Relaxed surfaces of GdNiH3SO7 (Pnma)

Miller indices refer to the conventional cell with roughly a = 7.1 Å, b = 7.2 Å, c = 10.4 Å. A slab's termination, or an adsorbate's site, needn't be the most stable one. Unless it was free, the lattice is the bulk crystal's, which may come from another functional.

A (110) slab (8 Gd, 24 H, 8 Ni, 56 O and 8 S atoms), relaxed in r2SCAN+U with the first 29 atoms held:
104
Lattice="10.1138 0 0 0 10.3658 0 0 0 25.8593" pbc="T T F"
O 9.212 8.976 6.512
O 8.565 0.905 7.068
O 10.086 3.344 7.133
O 6.927 9.505 7.108
O 1.838 0.78 7.155
H 0.628 2.636 7.163
O 8.289 5.15 7.194
S 8.366 9.826 7.322
H 5.085 2.366 7.377
H 5.287 8.06 7.392
O 4.453 8.534 7.528
H 7.765 5.861 7.586
H 9.92 7.736 7.633
O 5.804 1.947 7.861
Gd 7.993 3.014 7.869
Ni 0.047 5.165 7.867
Ni 5.276 10.323 7.9
H 2.44 4.342 8.012
Gd 2.678 7.405 8.173
O 0.335 7.179 8.25
O 2.058 5.149 8.369
S 2.122 0.578 8.551
O 3.59 0.8 8.824
O 8.712 9.564 8.776
O 1.833 9.489 8.944
O 6.632 6.682 8.967
O 6.196 4.326 9.427
O 1.37 1.458 9.456
O 4.421 5.964 9.502
O 9.368 4.411 9.609
S 5.88 5.739 9.765
O 5.905 10.254 9.789
O 7.668 2.001 9.925
H 2.543 2.684 10.151
Gd 5.285 2.073 10.303
H 7.33 7.942 10.336
H 5.388 9.609 10.302
Ni 2.707 5.172 10.395
O 2.115 7.157 10.363
Gd 0.033 8.342 10.377
Ni 7.799 0.015 10.454
H 0.142 0.739 10.518
O 3.27 3.223 10.521
H 8.109 2.491 10.64
H 2.767 7.617 10.92
S 9.678 4.667 11.038
O 7.845 8.398 11.023
O 9.721 0.138 11.073
O 6.168 5.966 11.198
O 1.005 4.451 11.283
O 9.328 6.083 11.348
O 4.21 8.886 11.473
O 8.917 3.722 11.866
O 3.805 0.884 11.973
O 2.006 9.621 12.028
O 6.956 0.734 12.218
H 0.355 2.408 12.254
O 5.302 3.211 12.334
O 3.4 5.325 12.27
S 3.444 9.839 12.289
H 5.022 7.675 12.66
H 2.854 5.933 12.808
O 9.863 8.421 12.832
O 0.967 1.97 12.867
Ni 5.318 5.215 12.906
Ni 0.326 10.36 12.934
H 5.823 2.775 13.03
Gd 3.023 3.167 12.997
H 7.722 4.44 13.027
Gd 7.845 7.264 13.062
H 0.473 7.883 13.213
O 5.455 7.216 13.4
O 7.204 5.075 13.551
S 7.279 0.567 13.653
O 3.735 9.6 13.724
O 1.608 6.663 13.844
O 8.747 0.872 13.86
O 7.069 9.511 14.049
O 1.191 4.339 14.398
O 6.496 1.495 14.45
O 9.505 5.97 14.476
O 4.426 4.372 14.568
S 0.864 5.788 14.762
Gd 0.274 2.256 15.004
O 0.943 10.364 14.97
O 2.642 2.019 15.116
H 0.531 9.571 15.324
Ni 7.815 5.133 15.431
Gd 5.067 8.205 15.427
Ni 2.925 0 15.492
O 7.263 7.11 15.496
H 5.337 0.677 15.798
H 3.129 2.57 15.771
O 8.645 3.361 15.79
H 7.827 2.87 15.954
S 4.739 4.654 16.035
H 7.945 7.545 16.018
O 1.132 6.033 16.154
H 2.326 7.839 16.193
O 2.997 8.532 16.199
O 4.803 10.323 16.156
O 6.172 4.345 16.271
O 4.515 6.098 16.25
O 3.882 3.809 16.833
